Relaxed point defects in MoRu3 (P-6m2)

Each is one defect in a periodic cell, named by the atoms that it adds and removes. Nearby atoms may have rearranged, and its site needn't be the most stable one. Unless it was free, the lattice is the bulk crystal's, which may come from another functional.

One Mo vacancy (Mo11Ru36), relaxed in r2SCAN:
47
Lattice="8.1855 4.7259 0 -8.1855 4.7259 0 27.285 0 8.6983" pbc="T T T"
Mo -4.064 2.346 0
Mo -1.285 2.31 0.001
Mo 4.064 2.346 0
Mo -5.542 4.684 0.001
Mo -2.729 4.726 0.038
Mo 0 4.76 0
Mo -1.358 7.184 0.001
Ru 5.462 1.575 2.209
Ru 8.189 1.594 2.25
Ru 1.37 3.938 2.208
Ru 4.09 3.943 2.208
Ru 6.839 3.945 2.238
Ru 12.276 3.942 2.209
Ru 9.535 3.95 2.238
Ru 2.726 6.296 2.208
Ru 5.471 6.289 2.25
Ru 8.182 6.282 2.238
Ru 10.896 6.295 2.25
Ru 6.819 8.66 2.209
Ru 9.571 2.375 4.349
Ru 12.264 2.368 4.346
Ru 17.714 2.375 4.349
Ru 13.643 4.726 4.349
Ru 16.374 4.711 4.346
Ru 19.1 4.726 4.304
Ru 12.29 7.099 4.346
Ru 13.643 9.428 4.349
Ru 15.021 2.368 4.352
Ru 8.186 4.726 4.395
Ru 10.911 4.711 4.352
Ru 14.995 7.099 4.352
Ru 19.096 1.594 6.448
Ru 16.389 6.295 6.448
Ru 21.814 6.289 6.448
Ru 21.823 1.575 6.49
Ru 15.009 3.942 6.49
Ru 20.446 3.945 6.461
Ru 23.195 3.943 6.491
Ru 25.915 3.938 6.491
Ru 17.75 3.95 6.461
Ru 19.103 6.282 6.461
Ru 24.559 6.296 6.491
Ru 20.466 8.66 6.49
Mo 28.57 2.31 8.697
Mo 30.014 4.726 8.661
Mo 32.828 4.684 8.697
Mo 28.643 7.184 8.697

One Ru vacancy (Mo12Ru35), relaxed in r2SCAN:
47
Lattice="8.1855 4.7259 0 -8.1855 4.7259 0 27.285 0 8.6983" pbc="T T T"
Mo 1.367 2.35 0.038
Mo -1.335 2.38 0
Mo -5.457 4.692 0
Mo -2.729 4.726 0.049
Mo 2.729 4.726 0
Mo 5.467 4.735 0.038
Mo -1.393 7.106 0
Mo 1.352 7.093 0.038
Ru 5.447 1.568 2.232
Ru 8.18 1.58 2.233
Ru 4.077 3.927 2.219
Ru 12.29 3.933 2.232
Ru 1.362 3.958 2.219
Ru 6.872 3.962 2.237
Ru 9.503 3.97 2.237
Ru 8.181 6.245 2.237
Ru 2.746 6.293 2.219
Ru 5.464 6.303 2.233
Ru 10.912 6.294 2.233
Ru 6.82 8.677 2.232
Ru 9.549 2.364 4.342
Ru 12.277 2.364 4.349
Ru 5.458 4.726 4.342
Ru 16.371 4.724 4.349
Ru 19.1 4.726 4.334
Ru 9.549 7.088 4.342
Ru 12.28 7.09 4.349
Ru 15.008 2.362 4.357
Ru 10.913 4.726 4.357
Ru 13.643 4.726 4.365
Ru 15.007 7.09 4.357
Ru 19.093 1.577 6.465
Ru 21.81 1.567 6.479
Ru 20.452 3.933 6.466
Ru 15.009 3.958 6.479
Ru 17.737 3.951 6.466
Ru 23.239 3.97 6.461
Ru 25.87 3.962 6.461
Ru 24.561 6.245 6.461
Ru 16.376 6.306 6.465
Ru 19.11 6.294 6.466
Ru 21.83 6.294 6.465
Ru 20.48 8.653 6.479
Mo 19.1 4.726 8.649
Mo 23.205 2.367 8.66
Mo 27.275 4.735 8.66
Mo 23.19 7.076 8.66
